Relaxed structures from a DFT study of these cases:
- tricarbonyl(cycloheptatriene)molybdenum adsorbed on a full inhibitor layer of butanethiol (bound by BuSH → C4H9S* + ½ H2; 5.6 per nm²) on bare TiN(100)
- the reaction [C4H9S]* + Mo(cht)(CO)3 → [C4H9S]Mo(cht)(CO)2* + CO (Mo(cht)(CO)3 = tricarbonyl(cycloheptatriene)molybdenum) at a full inhibitor layer of butanethiol (bound by BuSH → C4H9S* + ½ H2; 5.6 per nm²) on bare TiN(100)
- the reaction Mo(cht)(CO)3 → Mo(cht)(CO)2* + CO* (Mo(cht)(CO)3 = tricarbonyl(cycloheptatriene)molybdenum) at a full inhibitor layer of butanethiol (bound by BuSH → C4H9S* + ½ H2; 5.6 per nm²) on bare TiN(100)
- the reaction Mo(cht)(CO)3 → C10H7MoO3* + H* (by C-H scission, on the surface's metal atoms; Mo(cht)(CO)3 = tricarbonyl(cycloheptatriene)molybdenum) at a full inhibitor layer of butanethiol (bound by BuSH → C4H9S* + ½ H2; 5.6 per nm²) on bare TiN(100)
- tricarbonyl(cycloheptatriene)molybdenum adsorbed on a full inhibitor layer of butanethiol (bound by BuSH → C4H9S* + ½ H2; 5.6 per nm²), less one molecule per cell, on bare TiN(100)
- the reaction [C4H9S]* + Mo(cht)(CO)3 → [C4H9S]Mo(cht)(CO)2* + CO (Mo(cht)(CO)3 = tricarbonyl(cycloheptatriene)molybdenum) at a full inhibitor layer of butanethiol (bound by BuSH → C4H9S* + ½ H2; 5.6 per nm²), less one molecule per cell, on bare TiN(100)
- the reaction Mo(cht)(CO)3 → C10H7MoO3* + H* (by C-H scission, on the surface's metal atoms; Mo(cht)(CO)3 = tricarbonyl(cycloheptatriene)molybdenum) at a full inhibitor layer of butanethiol (bound by BuSH → C4H9S* + ½ H2; 5.6 per nm²), less one molecule per cell, on bare TiN(100)
- the reaction Mo(cht)(CO)3 → Mo(cht)(CO)2* + CO* (Mo(cht)(CO)3 = tricarbonyl(cycloheptatriene)molybdenum) at a full inhibitor layer of butanethiol (bound by BuSH → C4H9S* + ½ H2; 5.6 per nm²), less one molecule per cell, on bare TiN(100)

They can include metastable forms and reference structures, such as a clean host or a free molecule. Learned potentials proposed many of the starting structures, and made any amorphous part.

A slab (C46H89MoN80O3S9Ti80), relaxed in r2SCAN+rVV10 with the first 80 atoms held:
308
Lattice="13.3585 0 0 0 13.3585 0 0 0 32.5" pbc="T T F"
N 0 0 6
N 6.679 0 6
Ti 4.676 0.668 6
Ti 11.355 0.668 6
N 2.672 1.336 6
N 9.351 1.336 6
Ti 0.668 2.004 6
Ti 7.347 2.004 6
N 5.343 2.672 6
N 12.023 2.672 6
Ti 3.34 3.34 6
Ti 10.019 3.34 6
N 1.336 4.008 6
N 8.015 4.008 6
Ti 6.011 4.676 6
Ti 12.691 4.676 6
N 4.008 5.343 6
N 10.687 5.343 6
Ti 2.004 6.011 6
Ti 8.683 6.011 6
N 0 6.679 6
N 6.679 6.679 6
Ti 4.676 7.347 6
Ti 11.355 7.347 6
N 2.672 8.015 6
N 9.351 8.015 6
Ti 0.668 8.683 6
Ti 7.347 8.683 6
N 5.343 9.351 6
N 12.023 9.351 6
Ti 3.34 10.019 6
Ti 10.019 10.019 6
N 1.336 10.687 6
N 8.015 10.687 6
Ti 6.011 11.355 6
Ti 12.691 11.355 6
N 4.008 12.023 6
N 10.687 12.023 6
Ti 2.004 12.691 6
Ti 8.683 12.691 6
Ti 0 0 8.112
Ti 6.679 0 8.112
N 4.676 0.668 8.112
N 11.355 0.668 8.112
Ti 2.672 1.336 8.112
Ti 9.351 1.336 8.112
N 0.668 2.004 8.112
N 7.347 2.004 8.112
Ti 5.343 2.672 8.112
Ti 12.023 2.672 8.112
N 3.34 3.34 8.112
N 10.019 3.34 8.112
Ti 1.336 4.008 8.112
Ti 8.015 4.008 8.112
N 6.011 4.676 8.112
N 12.691 4.676 8.112
Ti 4.008 5.343 8.112
Ti 10.687 5.343 8.112
N 2.004 6.011 8.112
N 8.683 6.011 8.112
Ti 0 6.679 8.112
Ti 6.679 6.679 8.112
N 4.676 7.347 8.112
N 11.355 7.347 8.112
Ti 2.672 8.015 8.112
Ti 9.351 8.015 8.112
N 0.668 8.683 8.112
N 7.347 8.683 8.112
Ti 5.343 9.351 8.112
Ti 12.023 9.351 8.112
N 3.34 10.019 8.112
N 10.019 10.019 8.112
Ti 1.336 10.687 8.112
Ti 8.015 10.687 8.112
N 6.011 11.355 8.112
N 12.691 11.355 8.112
Ti 4.008 12.023 8.112
Ti 10.687 12.023 8.112
N 2.004 12.691 8.112
N 8.683 12.691 8.112
Ti 4.695 0.655 10.212
Ti 11.373 0.672 10.217
N 2.677 1.336 10.233
Ti 0.651 1.997 10.208
Ti 7.363 2.022 10.24
Ti 10.023 3.321 10.246
Ti 5.996 4.662 10.243
Ti 12.7 4.686 10.221
N 10.681 5.347 10.24
Ti 1.981 6.005 10.239
Ti 8.664 6.025 10.21
Ti 4.682 7.335 10.239
Ti 11.338 7.373 10.22
Ti 0.678 8.689 10.223
Ti 7.329 8.678 10.236
Ti 3.332 10 10.231
Ti 10.024 10.033 10.221
Ti 12.677 11.345 10.23
Ti 6.028 11.357 10.222
Ti 2.018 12.666 10.202
Ti 8.675 12.699 10.244
N 6.686 0.012 10.268
N 9.361 1.331 10.278
N 5.342 2.666 10.272
N 12.026 2.68 10.259
Ti 3.339 3.361 10.255
N 1.329 4.001 10.274
N 8.016 4.015 10.276
N 3.993 5.346 10.281
N 6.672 6.669 10.273
N 13.344 6.692 10.265
N 2.673 7.999 10.273
N 9.338 8.032 10.262
N 5.336 9.352 10.269
N 12.025 9.351 10.265
N 1.331 10.686 10.263
N 8.02 10.683 10.269
N 4.019 12.004 10.256
N 10.683 12.036 10.268
N 0.012 13.342 10.261
N 4.623 0.62 12.247
N 11.444 0.694 12.247
Ti 2.691 1.334 12.212
N 0.712 1.937 12.243
Ti 10.679 5.348 12.222
N 8.725 6.056 12.239
N 2.078 12.698 12.221
N 7.42 2.038 12.297
N 5.94 4.64 12.308
N 12.651 4.745 12.286
N 1.907 5.981 12.295
N 11.277 7.341 12.28
N 4.725 7.372 12.275
N 0.718 8.71 12.26
N 7.277 8.653 12.295
N 3.274 9.98 12.292
N 10.076 10.058 12.254
N 12.631 11.329 12.298
N 6.072 11.385 12.255
N 8.621 12.667 12.299
Ti 6.668 0.039 12.368
Ti 9.39 1.333 12.389
Ti 5.346 2.665 12.384
Ti 12.06 2.666 12.374
N 3.324 3.327 12.444
N 10.036 3.347 12.421
Ti 1.274 3.999 12.364
Ti 8.024 4.024 12.39
Ti 3.971 5.334 12.4
Ti 6.692 6.645 12.379
Ti 13.325 6.724 12.368
Ti 2.685 7.981 12.373
Ti 9.328 8.058 12.369
Ti 12.032 9.339 12.376
Ti 5.336 9.367 12.379
Ti 1.332 10.707 12.37
Ti 8.026 10.679 12.374
Ti 4.032 11.979 12.355
Ti 10.684 12.055 12.379
Ti 0.035 13.318 12.366
S 10.289 0.113 14.502
S 6.06 1.468 14.528
S 13.291 2.998 14.534
S 7.671 5.413 14.539
S 3.58 6.695 14.534
S 12.927 8.173 14.543
S 8.928 9.479 14.511
S 4.927 10.785 14.514
S 0.981 12.173 14.489
H 3.926 0.369 14.734
H 12.015 4.991 14.925
H 1.373 5.915 15.135
H 8.089 12.668 15.09
H 10.369 3.198 15.19
H 5.524 4.565 15.222
H 6.752 8.664 15.177
H 2.752 9.944 15.157
H 12.158 11.46 15.238
H 10.734 7.426 15.258
C 4.587 0.907 15.427
H 3.483 2.758 15.357
C 12.272 4.118 15.54
C 9.01 12.883 15.644
C 6.475 4.737 15.736
C 2.324 6.019 15.67
C 7.706 8.826 15.691
C 3.703 10.105 15.677
C 13.125 11.625 15.726
C 11.693 7.603 15.759
C 11.014 3.42 16.046
H 2.652 5.018 15.964
H 8.071 7.848 16.012
H 4.072 9.122 15.982
C 3.828 2.035 16.109
H 6.853 3.761 16.055
H 12.049 6.648 16.149
H 0.111 10.661 16.105
H 9.358 11.936 16.064
H 4.916 0.166 16.16
H 1.989 0.941 16.194
H 8.399 1.482 16.268
H 12.676 0.25 16.417
H 12.892 4.472 16.368
H 11.296 2.449 16.468
H 11.109 9.523 16.538
H 7.099 10.708 16.529
H 5.909 6.63 16.573
H 1.779 7.891 16.554
H 3.024 11.94 16.558
C 8.75 0.554 16.732
H 10.048 5.233 16.713
H 4.505 2.583 16.775
H 1.433 3.282 16.838
C 13.011 12.654 16.841
C 2.633 1.493 16.886
C 6.283 5.664 16.925
C 2.171 6.924 16.885
C 11.533 8.585 16.91
C 7.532 9.764 16.877
C 3.517 11.017 16.881
C 10.235 4.221 17.089
H 9.688 0.792 17.247
H 9.246 3.76 17.202
H 6.833 13.072 17.21
H 3.163 7.117 17.31
H 12.524 8.821 17.316
H 8.517 10.003 17.296
H 4.501 11.303 17.274
H 0.647 12.833 17.263
H 7.254 5.851 17.402
H 4.338 4.928 17.474
H 11.071 12.039 17.541
H 2.992 0.759 17.62
C 1.816 2.575 17.574
H 0.267 6.179 17.554
H 9.665 7.788 17.627
H 5.668 8.933 17.554
H 1.729 10.058 17.601
C 7.723 0.067 17.744
C 5.31 5.091 17.952
C 1.27 6.339 17.967
C 10.661 8.017 18.025
C 6.656 9.163 17.97
C 2.709 10.357 17.992
C 12.07 12.218 17.956
H 0.953 2.159 18.101
H 6.86 1.992 18.217
H 2.409 3.139 18.299
H 5.665 4.1 18.265
H 1.64 5.351 18.257
H 7.081 8.205 18.287
H 3.205 9.43 18.298
H 8.122 12.555 18.277
C 10.922 4.27 18.447
H 11.909 4.736 18.399
H 11.083 7.062 18.358
H 12.407 11.257 18.362
H 11.666 0.862 18.684
C 7.329 1.15 18.736
H 11.068 3.262 18.846
H 4.809 6.986 18.884
H 0.781 8.214 18.95
H 10.137 9.929 18.917
H 6.078 11.041 18.898
H 1.966 12.162 18.935
C 11.991 13.251 19.072
H 4.205 2.364 19.24
H 10.333 4.832 19.176
C 5.136 5.984 19.174
C 1.172 7.225 19.203
C 10.542 8.958 19.217
C 6.506 10.075 19.181
C 2.523 11.26 19.203
H 8.204 1.537 19.267
H 12.97 0.041 19.537
H 6.622 0.78 19.481
H 7.477 10.27 19.644
H 3.488 11.577 19.609
H 6.077 6.097 19.72
H 2.153 7.365 19.665
H 11.52 9.137 19.67
H 2.389 0.998 19.914
H 4.391 5.58 19.863
H 5.857 9.63 19.938
H 11.292 12.951 19.856
H 0.513 6.782 19.952
H 9.888 8.546 19.988
H 1.974 10.754 20.001
C 4.173 2.098 20.29
O 0.412 4.021 20.345
H 5.681 3.536 20.627
C 3.137 1.185 20.677
C 1.337 3.652 20.93
C 5.061 2.797 21.121
C 2.922 0.651 21.932
Mo 2.894 3.098 22.006
H 2.005 0.089 22.069
C 3.088 5.032 22.333
O 3.159 6.176 22.483
C 5.157 2.75 22.55
H 4.813 13.236 22.638
C 3.991 0.515 22.988
H 5.707 3.569 23.001
C 4.5 1.878 23.394
C 1.687 2.954 23.57
H 3.561 0.028 23.862
H 4.565 2.089 24.454
O 1.014 2.818 24.494

A slab (C46H89MoN80O3S9Ti80), relaxed in r2SCAN+rVV10 with the first 80 atoms held:
308
Lattice="13.3585 0 0 0 13.3585 0 0 0 32.5" pbc="T T F"
N 0 0 6
N 6.679 0 6
Ti 4.676 0.668 6
Ti 11.355 0.668 6
N 2.672 1.336 6
N 9.351 1.336 6
Ti 0.668 2.004 6
Ti 7.347 2.004 6
N 5.343 2.672 6
N 12.023 2.672 6
Ti 3.34 3.34 6
Ti 10.019 3.34 6
N 1.336 4.008 6
N 8.015 4.008 6
Ti 6.011 4.676 6
Ti 12.691 4.676 6
N 4.008 5.343 6
N 10.687 5.343 6
Ti 2.004 6.011 6
Ti 8.683 6.011 6
N 0 6.679 6
N 6.679 6.679 6
Ti 4.676 7.347 6
Ti 11.355 7.347 6
N 2.672 8.015 6
N 9.351 8.015 6
Ti 0.668 8.683 6
Ti 7.347 8.683 6
N 5.343 9.351 6
N 12.023 9.351 6
Ti 3.34 10.019 6
Ti 10.019 10.019 6
N 1.336 10.687 6
N 8.015 10.687 6
Ti 6.011 11.355 6
Ti 12.691 11.355 6
N 4.008 12.023 6
N 10.687 12.023 6
Ti 2.004 12.691 6
Ti 8.683 12.691 6
Ti 0 0 8.112
Ti 6.679 0 8.112
N 4.676 0.668 8.112
N 11.355 0.668 8.112
Ti 2.672 1.336 8.112
Ti 9.351 1.336 8.112
N 0.668 2.004 8.112
N 7.347 2.004 8.112
Ti 5.343 2.672 8.112
Ti 12.023 2.672 8.112
N 3.34 3.34 8.112
N 10.019 3.34 8.112
Ti 1.336 4.008 8.112
Ti 8.015 4.008 8.112
N 6.011 4.676 8.112
N 12.691 4.676 8.112
Ti 4.008 5.343 8.112
Ti 10.687 5.343 8.112
N 2.004 6.011 8.112
N 8.683 6.011 8.112
Ti 0 6.679 8.112
Ti 6.679 6.679 8.112
N 4.676 7.347 8.112
N 11.355 7.347 8.112
Ti 2.672 8.015 8.112
Ti 9.351 8.015 8.112
N 0.668 8.683 8.112
N 7.347 8.683 8.112
Ti 5.343 9.351 8.112
Ti 12.023 9.351 8.112
N 3.34 10.019 8.112
N 10.019 10.019 8.112
Ti 1.336 10.687 8.112
Ti 8.015 10.687 8.112
N 6.011 11.355 8.112
N 12.691 11.355 8.112
Ti 4.008 12.023 8.112
Ti 10.687 12.023 8.112
N 2.004 12.691 8.112
N 8.683 12.691 8.112
Ti 4.695 0.655 10.212
Ti 11.374 0.672 10.218
N 2.678 1.336 10.233
Ti 0.652 1.997 10.208
Ti 7.363 2.022 10.24
Ti 10.023 3.321 10.246
Ti 5.996 4.662 10.243
Ti 12.7 4.686 10.221
N 10.681 5.347 10.239
Ti 1.981 6.005 10.239
Ti 8.664 6.025 10.21
Ti 4.682 7.335 10.239
Ti 11.338 7.373 10.22
Ti 0.678 8.689 10.223
Ti 7.329 8.678 10.235
Ti 3.332 10 10.231
Ti 10.024 10.033 10.221
Ti 12.676 11.345 10.23
Ti 6.027 11.357 10.222
Ti 2.018 12.666 10.202
Ti 8.675 12.699 10.244
N 6.686 0.012 10.268
N 9.361 1.331 10.278
N 5.342 2.666 10.272
N 12.026 2.68 10.259
Ti 3.339 3.361 10.255
N 1.329 4.001 10.274
N 8.016 4.015 10.276
N 3.993 5.346 10.281
N 6.672 6.669 10.273
N 13.344 6.692 10.265
N 2.673 7.999 10.273
N 9.337 8.032 10.262
N 5.336 9.352 10.269
N 12.025 9.351 10.264
N 1.331 10.685 10.263
N 8.02 10.684 10.269
N 4.019 12.004 10.256
N 10.683 12.036 10.268
N 0.012 13.342 10.261
N 4.623 0.62 12.247
N 11.445 0.694 12.247
Ti 2.691 1.334 12.212
N 0.712 1.936 12.242
Ti 10.678 5.348 12.222
N 8.725 6.056 12.239
N 2.079 12.698 12.222
N 7.421 2.038 12.296
N 5.94 4.64 12.309
N 12.651 4.744 12.286
N 1.907 5.981 12.295
N 11.277 7.341 12.279
N 4.725 7.371 12.276
N 0.718 8.71 12.262
N 7.277 8.652 12.294
N 3.274 9.98 12.292
N 10.076 10.058 12.255
N 12.631 11.329 12.298
N 6.072 11.385 12.256
N 8.62 12.667 12.298
Ti 6.668 0.039 12.368
Ti 9.39 1.334 12.389
Ti 5.347 2.665 12.384
Ti 12.061 2.666 12.374
N 3.324 3.327 12.444
N 10.036 3.347 12.421
Ti 1.275 3.999 12.365
Ti 8.024 4.024 12.391
Ti 3.971 5.334 12.401
Ti 6.692 6.645 12.379
Ti 13.324 6.724 12.368
Ti 2.685 7.981 12.373
Ti 9.328 8.059 12.368
Ti 12.032 9.339 12.376
Ti 5.336 9.367 12.379
Ti 1.332 10.707 12.37
Ti 8.025 10.68 12.374
Ti 4.032 11.979 12.355
Ti 10.683 12.054 12.378
Ti 0.035 13.318 12.366
S 10.288 0.115 14.501
S 6.064 1.465 14.528
S 13.301 2.998 14.531
S 7.674 5.412 14.54
S 3.579 6.691 14.535
S 12.918 8.17 14.544
S 8.922 9.486 14.511
S 4.926 10.784 14.514
S 0.979 12.171 14.49
H 3.93 0.364 14.734
H 12.02 4.985 14.926
H 1.365 5.928 15.124
H 8.085 12.684 15.099
H 10.383 3.191 15.213
H 5.53 4.56 15.225
H 10.709 7.453 15.238
H 6.745 8.674 15.175
H 2.75 9.946 15.155
H 12.154 11.461 15.234
C 4.592 0.901 15.427
H 3.485 2.75 15.361
C 12.286 4.117 15.542
C 9.011 12.889 15.648
C 6.481 4.734 15.739
C 2.315 6.018 15.662
C 11.668 7.604 15.745
C 7.699 8.834 15.69
C 3.702 10.103 15.676
C 13.121 11.62 15.723
H 2.63 5.011 15.951
H 8.062 7.853 16.008
H 4.069 9.118 15.978
C 3.835 2.028 16.112
C 11.037 3.413 16.062
H 6.861 3.759 16.058
H 12.002 6.638 16.124
H 0.103 10.652 16.097
H 9.356 11.938 16.061
H 4.923 0.158 16.158
H 1.999 0.929 16.209
H 8.418 1.49 16.284
H 12.675 0.241 16.426
H 12.912 4.477 16.363
H 11.328 2.441 16.477
H 11.113 9.523 16.546
H 7.096 10.714 16.532
H 5.909 6.626 16.577
H 1.825 7.902 16.553
H 3.032 11.939 16.559
C 8.771 0.559 16.741
H 10.063 5.217 16.744
H 4.514 2.578 16.774
H 1.431 3.264 16.84
C 13.008 12.642 16.844
C 2.644 1.486 16.896
C 6.288 5.661 16.928
C 2.167 6.916 16.883
C 11.522 8.574 16.909
C 7.528 9.77 16.878
C 3.517 11.013 16.882
C 10.268 4.207 17.118
H 9.718 0.791 17.241
H 9.287 3.735 17.248
H 3.153 7.061 17.338
H 12.516 8.79 17.319
H 8.514 10.006 17.295
H 4.502 11.291 17.278
H 0.645 12.818 17.267
H 6.844 13.118 17.255
H 7.259 5.851 17.403
H 4.347 4.92 17.482
H 0.205 6.286 17.493
H 11.068 12.024 17.541
H 3.009 0.757 17.632
C 1.827 2.569 17.581
H 9.641 7.795 17.612
H 5.663 8.94 17.557
H 1.718 10.071 17.593
C 7.758 0.077 17.771
C 1.207 6.361 17.93
C 5.32 5.084 17.958
C 10.638 8.007 18.015
C 6.653 9.167 17.971
C 2.7 10.355 17.988
C 12.067 12.201 17.957
H 0.973 2.153 18.123
H 1.5 5.34 18.196
H 6.97 2.019 18.309
H 2.424 3.146 18.293
H 5.678 4.093 18.267
H 11.046 7.045 18.34
H 7.077 8.207 18.284
H 3.186 9.42 18.289
H 8.149 12.544 18.274
H 11.957 4.746 18.398
H 12.404 11.238 18.358
C 10.98 4.263 18.463
H 11.661 0.84 18.697
C 7.425 1.15 18.796
H 11.149 3.257 18.856
H 4.818 6.975 18.897
H 10.136 9.918 18.922
H 6.084 11.044 18.905
H 1.983 12.166 18.939
H 0.837 8.236 18.962
C 11.988 13.227 19.079
H 4.232 2.377 19.228
H 10.395 4.813 19.204
C 5.149 5.973 19.182
C 1.144 7.212 19.192
C 10.528 8.94 19.214
C 6.508 10.077 19.184
C 2.524 11.254 19.203
H 8.327 1.496 19.31
H 12.967 0.016 19.544
H 6.727 0.785 19.552
H 7.481 10.267 19.646
H 3.493 11.553 19.614
H 6.093 6.088 19.723
H 2.121 7.262 19.681
H 11.508 9.102 19.671
H 2.421 1.005 19.902
H 4.41 5.565 19.875
H 0.436 6.798 19.911
H 5.859 9.631 19.942
H 11.29 12.922 19.861
H 9.867 8.529 19.981
H 1.965 10.752 19.996
C 4.214 2.092 20.274
O 0.498 4.057 20.377
H 5.731 3.521 20.616
C 3.181 1.176 20.658
C 1.416 3.664 20.958
C 5.115 2.775 21.104
C 2.981 0.62 21.906
H 2.064 0.06 22.047
Mo 2.964 3.068 22.023
C 3.175 4.991 22.401
C 5.229 2.703 22.532
O 3.258 6.13 22.571
H 4.882 13.192 22.568
C 4.065 0.463 22.944
H 5.786 3.513 22.99
C 4.58 1.818 23.369
C 1.757 2.895 23.584
H 3.648 13.317 23.814
H 4.659 2.01 24.432
O 1.086 2.74 24.507

A slab (C45H89MoN80O2S9Ti80), relaxed in r2SCAN+rVV10 with the first 80 atoms held:
306
Lattice="13.3585 0 0 0 13.3585 0 0 0 32.5" pbc="T T F"
N 0 0 6
N 6.679 0 6
Ti 4.676 0.668 6
Ti 11.355 0.668 6
N 2.672 1.336 6
N 9.351 1.336 6
Ti 0.668 2.004 6
Ti 7.347 2.004 6
N 5.343 2.672 6
N 12.023 2.672 6
Ti 3.34 3.34 6
Ti 10.019 3.34 6
N 1.336 4.008 6
N 8.015 4.008 6
Ti 6.011 4.676 6
Ti 12.691 4.676 6
N 4.008 5.343 6
N 10.687 5.343 6
Ti 2.004 6.011 6
Ti 8.683 6.011 6
N 0 6.679 6
N 6.679 6.679 6
Ti 4.676 7.347 6
Ti 11.355 7.347 6
N 2.672 8.015 6
N 9.351 8.015 6
Ti 0.668 8.683 6
Ti 7.347 8.683 6
N 5.343 9.351 6
N 12.023 9.351 6
Ti 3.34 10.019 6
Ti 10.019 10.019 6
N 1.336 10.687 6
N 8.015 10.687 6
Ti 6.011 11.355 6
Ti 12.691 11.355 6
N 4.008 12.023 6
N 10.687 12.023 6
Ti 2.004 12.691 6
Ti 8.683 12.691 6
Ti 0 0 8.112
Ti 6.679 0 8.112
N 4.676 0.668 8.112
N 11.355 0.668 8.112
Ti 2.672 1.336 8.112
Ti 9.351 1.336 8.112
N 0.668 2.004 8.112
N 7.347 2.004 8.112
Ti 5.343 2.672 8.112
Ti 12.023 2.672 8.112
N 3.34 3.34 8.112
N 10.019 3.34 8.112
Ti 1.336 4.008 8.112
Ti 8.015 4.008 8.112
N 6.011 4.676 8.112
N 12.691 4.676 8.112
Ti 4.008 5.343 8.112
Ti 10.687 5.343 8.112
N 2.004 6.011 8.112
N 8.683 6.011 8.112
Ti 0 6.679 8.112
Ti 6.679 6.679 8.112
N 4.676 7.347 8.112
N 11.355 7.347 8.112
Ti 2.672 8.015 8.112
Ti 9.351 8.015 8.112
N 0.668 8.683 8.112
N 7.347 8.683 8.112
Ti 5.343 9.351 8.112
Ti 12.023 9.351 8.112
N 3.34 10.019 8.112
N 10.019 10.019 8.112
Ti 1.336 10.687 8.112
Ti 8.015 10.687 8.112
N 6.011 11.355 8.112
N 12.691 11.355 8.112
Ti 4.008 12.023 8.112
Ti 10.687 12.023 8.112
N 2.004 12.691 8.112
N 8.683 12.691 8.112
Ti 4.694 0.661 10.215
Ti 11.371 0.672 10.23
N 2.68 1.336 10.231
Ti 0.659 2.001 10.193
Ti 3.349 3.36 10.244
Ti 6.004 4.657 10.242
Ti 12.683 4.682 10.223
Ti 1.985 5.998 10.233
Ti 8.695 6.008 10.239
Ti 4.669 7.347 10.223
Ti 11.329 7.355 10.228
Ti 0.67 8.698 10.218
Ti 7.336 8.688 10.226
Ti 3.325 10.008 10.223
Ti 10.032 10.029 10.232
Ti 12.676 11.35 10.228
Ti 6.024 11.36 10.218
Ti 2.01 12.668 10.202
Ti 8.673 12.694 10.243
N 6.684 0.013 10.269
N 9.363 1.334 10.285
Ti 7.369 2.02 10.251
N 5.348 2.666 10.275
N 12.024 2.678 10.27
Ti 10.018 3.338 10.259
N 1.333 4.003 10.267
N 8.018 4.014 10.28
N 3.999 5.35 10.275
N 10.684 5.342 10.257
N 6.677 6.673 10.255
N 13.345 6.69 10.265
N 2.665 8.002 10.259
N 9.338 8.026 10.269
N 12.022 9.348 10.263
N 5.333 9.357 10.259
N 1.327 10.689 10.265
N 8.021 10.685 10.265
N 4.016 12.009 10.256
N 10.682 12.035 10.273
N 0.008 13.343 10.264
N 4.616 0.622 12.247
Ti 2.686 1.337 12.219
N 0.699 1.947 12.187
N 2.068 12.703 12.223
N 11.444 0.693 12.267
N 7.416 2.028 12.305
N 5.97 4.671 12.338
N 12.688 4.714 12.269
N 1.914 5.973 12.284
N 8.697 6.04 12.336
Ti 6.685 6.67 12.274
Ti 13.324 6.705 12.325
N 11.293 7.349 12.28
N 4.718 7.383 12.253
N 0.716 8.699 12.252
N 7.265 8.658 12.262
N 3.267 9.984 12.285
N 10.074 10.058 12.277
N 12.638 11.333 12.303
N 6.065 11.386 12.253
Ti 4.027 11.981 12.348
N 8.617 12.661 12.295
Ti 6.665 0.041 12.372
Ti 9.393 1.327 12.398
Ti 5.351 2.664 12.381
Ti 12.08 2.679 12.353
N 3.337 3.335 12.419
N 10.038 3.325 12.4
Ti 1.316 3.997 12.383
Ti 8.001 4.03 12.392
Ti 10.688 5.338 12.358
Ti 3.974 5.358 12.375
Ti 2.67 7.999 12.356
Ti 9.337 8.046 12.37
Ti 12.046 9.346 12.402
Ti 5.324 9.371 12.366
Ti 1.33 10.716 12.385
Ti 8.008 10.674 12.364
Ti 10.684 12.053 12.381
Ti 0.032 13.322 12.382
O 11.05 5.229 14.4
S 10.257 0.102 14.529
S 6.004 1.463 14.537
S 0.41 2.812 14.519
S 3.505 6.825 14.481
S 8.808 9.438 14.491
S 4.936 10.741 14.509
S 1.036 12.204 14.523
S 12.907 8.41 14.577
H 3.618 1.533 14.917
S 7.49 5.023 14.925
H 5.094 5.016 14.976
H 1.294 6.094 15.111
H 6.666 8.486 15.117
H 4.265 13.243 15.06
H 2.745 9.971 15.194
H 8.478 11.974 15.223
C 4.438 0.93 15.327
C 10.362 5.016 15.37
H 10.87 7.526 15.539
H 12.279 11.569 15.52
C 2.263 6.132 15.618
C 7.613 8.681 15.636
C 5.862 4.716 15.689
H 11.011 9.263 15.69
C 3.728 10.034 15.674
C 8.997 12.818 15.682
H 8.26 0.245 15.845
H 8.74 2.158 15.792
H 2.57 5.104 15.827
C 11.563 8.33 15.804
H 5.741 3.647 15.857
H 8.032 7.709 15.916
H 4.055 9.012 15.876
C 13.313 11.627 15.874
H 0.281 10.61 16.104
C 0.235 3.446 16.222
H 0.236 4.534 16.245
H 10.971 2.403 16.535
H 12.618 3.123 16.58
H 6.927 10.489 16.564
H 1.523 1.815 16.747
H 5.472 6.557 16.711
H 1.678 7.907 16.658
C 4.457 1.079 16.842
C 8.918 2.523 16.796
Mo 9.207 4.672 16.757
H 3.248 11.831 16.75
H 12.878 0.097 16.936
H 2.279 3.377 16.917
C 2.181 6.964 16.894
C 7.403 9.55 16.867
H 10.032 11.384 16.903
C 5.753 5.531 16.968
C 3.668 10.841 16.959
C 9.662 12.412 16.997
H 4.461 2.141 17.112
C 1.34 2.839 17.087
H 6.841 2.956 17.055
C 0.07 12.521 17.107
H 3.505 0.683 17.217
H 6.551 0.808 17.2
H 3.197 7.226 17.209
C 12.015 8.202 17.246
H 5.643 12.688 17.204
H 10.546 13.037 17.159
C 10.234 2.656 17.292
H 8.38 9.81 17.285
H 4.686 11 17.324
H 1.119 12.807 17.251
H 6.744 5.601 17.442
H 12.432 7.212 17.434
H 12.812 8.928 17.445
C 5.61 0.371 17.533
C 7.787 2.934 17.575
H 3.787 4.905 17.561
H 5.563 8.67 17.558
H 0.478 5.946 17.747
H 1.849 9.965 17.698
C 6.571 8.863 17.943
H 10.405 9.433 17.927
C 4.787 4.961 17.993
H 10.064 7.717 18.019
H 7.802 12.015 18.003
C 10.58 5.072 18.1
C 1.475 6.269 18.054
C 2.866 10.156 18.056
H 5.065 3.926 18.221
H 7.005 7.88 18.16
C 10.849 8.468 18.194
H 11.9 11.486 18.229
C 8.737 12.544 18.201
H 8.467 0.24 18.318
H 2.013 5.352 18.308
H 3.301 9.173 18.259
C 12.932 11.82 18.371
H 0.163 10.91 18.518
C 1.007 2.812 18.578
H 10.777 1.16 18.668
H 0.24 2.05 18.738
C 10.711 2.258 18.668
H 11.745 2.593 18.786
C 7.806 3.432 18.86
H 0.564 3.764 18.885
O 11.427 5.247 18.874
C 5.511 0.457 19.048
H 4.487 6.82 19.066
H 0.812 8.059 19.09
H 6.09 10.67 19.055
H 2.627 1.51 19.2
H 6.877 3.888 19.184
C 6.489 9.668 19.233
H 2.468 11.979 19.155
H 3.003 3.223 19.329
C 4.762 5.783 19.274
C 1.36 7.139 19.299
C 2.829 10.965 19.343
H 5.485 1.5 19.377
H 9.635 10.981 19.417
H 4.601 13.333 19.413
C 2.207 2.485 19.455
C 9.35 12.033 19.497
H 6.363 13.339 19.536
H 12.383 0.201 19.554
C 13.028 12.682 19.622
H 5.75 5.803 19.744
H 2.344 7.421 19.68
C 11.242 8.479 19.663
H 7.479 9.786 19.679
H 3.826 11.048 19.78
H 10.248 12.594 19.763
H 0.688 13.042 19.779
C 9.974 2.685 19.885
C 8.752 3.234 19.936
H 11.975 9.267 19.86
H 4.05 5.387 20.001
H 11.683 7.528 19.961
H 5.846 9.179 19.968
H 0.831 6.611 20.094
H 2.173 10.51 20.088
H 10.377 8.664 20.304
H 8.648 12.125 20.329
H 1.933 2.463 20.512
H 12.732 12.123 20.513
H 10.52 2.577 20.817
H 8.392 3.555 20.908
